Relaxed structures from a DFT study of gaseous MoO2(OMe); name: methoxodioxomolybdenum

They can include metastable forms and fragments. An ion may have rearranged or come apart. Learned potentials proposed many of the starting structures.

The neutral form of MoO2(OMe) (1 C, 3 H, 1 Mo and 3 O atoms, doublet), relaxed in ωB97X-D3(BJ):
8
pbc="F F F"
Mo 1.143 -0.318 -1.274
O 0.574 0.662 -2.514
O 2.814 -0.254 -1.107
C -0.956 0.009 1.007
O 0.136 -0.502 0.27
H -1.505 -0.83 1.442
H -1.625 0.587 0.364
H -0.581 0.646 1.812

The cation of MoO2(OMe) (1 C, 3 H, 1 Mo and 3 O atoms, charge +1, singlet), relaxed in ωB97X-D3(BJ):
8
pbc="F F F"
Mo 1.366 -0.451 -1.132
O 1.088 0.686 -2.291
O 2.672 0.088 -0.285
C -1.09 -0.025 0.794
O -0.046 -0.559 -0.049
H -1.728 -0.865 1.067
H -1.642 0.717 0.221
H -0.62 0.409 1.675

The anion of MoO2(OMe) (1 C, 3 H, 1 Mo and 3 O atoms, charge -1, singlet), relaxed in ωB97X-D3(BJ):
8
pbc="F F F"
Mo 1.442 -0.035 -0.859
O 0.963 0.723 -2.325
O 3.073 -0.55 -0.729
C -1.137 -0.016 0.783
O 0.212 -0.305 0.584
H -1.695 -0.939 0.998
H -1.598 0.461 -0.093
H -1.259 0.661 1.64
